CdAl4As2P2S (Pm)

This crystal was modelled from CdAl4P4Se (R3m; itself a constructed crystal) by replacing Se by S, then replacing 50% of the P by As in an ordered pattern.

r2SCAN: meta-GGA DFT (VASP), gave the structure
HSE06: hybrid DFT (VASP), at the r2SCAN geometry

Computing times, on virtual CPUs of a shared Intel Xeon server
Method | k-points | One run
r2SCAN (VASP) | 6×3×2 | 5.5 min on 2 CPUs
r2SCAN+D4 (VASP) | 6×3×2 | 3.1 min on 6 CPUs
MS0 (VASP) | 6×3×2 | 8 min on 1 CPU
r2SCAN0 (VASP) | 3×2×1 | 4.2 min on 4 CPUs
HSE06 (VASP) | 3×2×1 | 3.6 min on 4 CPUs
One run is the wall time to compute the 20-atom cell from scratch, at fixed geometry with those k-points, plus any analysis of its bands, orbitals and charges, which differs between methods.

The formation energy's elemental references include orthorhombic P and the S8 molecule. Optical values are for the mean permittivity over polarisations, from direct transitions, broadened by 0.1 eV or more, and lack excitons, local fields and phonons. They have a k-mesh of their own (8×4×4), which can leave them a few per cent off. For HSE06 they come from the transitions of r2SCAN, all moved by the difference between the direct gaps, which can jump by a few tenths of an eV where that gap changes its k-point or its bands. The onset of absorption is not the band gap. In tests on known crystals, it was typically 23% too low in PBEsol and 8% too low in r2SCAN, but 9% too high with the hybrid HSE06.

The crystal is monoclinic (Pm). Its primitive cell in POSCAR format:
CdAl4As2P2S
1.0
-1.9816 3.4323 0
-5.9418 -3.4305 0.0004
1.9798 1.1431 16.3465
Al P As S Cd
8 4 4 2 2
Direct
0 0.8108 0.4126
0.5 0.2992 0.4166
0.5 0.0975 0.8094
0 0.6071 0.8048
0.5 0.9005 0.2184
0 0.4123 0.2193
0 0.2084 0.6095
0.5 0.6989 0.6121
0 0.9502 0.8541
0 0.757 0.2658
0 0.5529 0.6583
0 0.1543 0.4631
0.5 0.4525 0.8544
0.5 0.2541 0.2669
0.5 0.0531 0.6594
0.5 0.6544 0.4621
0.5 0.861 0.0799
0 0.3588 0.0806
0 0.0012 0.0078
0.5 0.5043 0.0115

Property | Method and value
Band gap (eV) | r2SCAN gives 1.77, HSE06 gives 2.16
Formation energy (eV/atom) | r2SCAN gives −0.713
Volume per atom (Å³) | r2SCAN gives 22.22
Onset of strong absorption (10 per μm), in eV | r2SCAN gives 3.41, HSE06 gives 3.77

In r2SCAN the gap is indirect; the valence edge is mainly As p and P p; the conduction edge is mainly Al p and As s. r2SCAN0 typically makes a semiconductor's gap 0.7 eV too wide. The hybrid r2SCAN0 in the program VASP disagrees on the band gap, giving 3.04 eV. PBEsol in the program VASP disagrees on the formation energy, giving −0.531 eV/atom.

At 0 K, the machine-learned potential PET-OMAD-S finds no imaginary vibration in a supercell of 80 atoms. Its r2SCAN energy of mixing from CdAl4P4S and CdAl4As4S in the R3m structure is +5 meV/atom.